Relaxed structures from a DFT study of gaseous MoCl2(NCMe)2; name: bis(acetonitrile)dichloromolybdenum

They can include metastable forms and fragments. An ion may have rearranged or come apart. Learned potentials proposed many of the starting structures.

The neutral form of MoCl2(NCMe)2 (4 C, 2 Cl, 6 H, 1 Mo and 2 N atoms, quintet), relaxed in ωB97X-D3(BJ):
15
pbc="F F F"
Mo -0.003 0 -0.006
Cl -0.484 -0.054 -2.347
Cl 0.48 0.053 2.335
C 0.279 -4.739 0.063
C 0.191 -3.283 0.039
N 0.123 -2.141 0.021
H 0.656 -5.069 1.041
H -0.717 -5.17 -0.11
H 0.963 -5.079 -0.728
C -0.276 4.74 -0.055
C -0.193 3.283 -0.042
N -0.128 2.14 -0.03
H 0.115 5.14 0.891
H -1.324 5.046 -0.177
H 0.317 5.133 -0.894

The cation of MoCl2(NCMe)2 (4 C, 2 Cl, 6 H, 1 Mo and 2 N atoms, charge +1, quartet), relaxed in ωB97X-D3(BJ):
15
pbc="F F F"
Mo -0.013 0 0.008
Cl -1.615 -0.099 -1.55
Cl -0.408 0.04 2.209
C 0.369 -4.713 0.071
C 0.297 -3.259 0.035
N 0.233 -2.116 0.009
H 0.209 -5.057 1.103
H -0.412 -5.129 -0.583
H 1.359 -5.039 -0.28
C -0.019 4.723 -0.187
C 0.033 3.269 -0.139
N 0.066 2.125 -0.1
H -0.156 5.113 0.833
H -0.864 5.033 -0.819
H 0.921 5.109 -0.608

The anion of MoCl2(NCMe)2 (4 C, 2 Cl, 6 H, 1 Mo and 2 N atoms, charge -1, quartet), relaxed in ωB97X-D3(BJ):
15
pbc="F F F"
Mo -0.009 -0.001 -0.008
Cl -0.818 -0.099 -2.331
Cl 0.803 0.098 2.314
C 0.28 -4.671 0.058
C 0.175 -3.215 0.049
N 0.112 -2.058 0.034
H 0.411 -5.028 1.091
H -0.635 -5.129 -0.353
H 1.14 -5.017 -0.541
C -0.269 4.672 -0.057
C -0.189 3.214 -0.055
N -0.127 2.057 -0.047
H -0.137 5.05 0.968
H -1.251 5.009 -0.427
H 0.514 5.117 -0.695
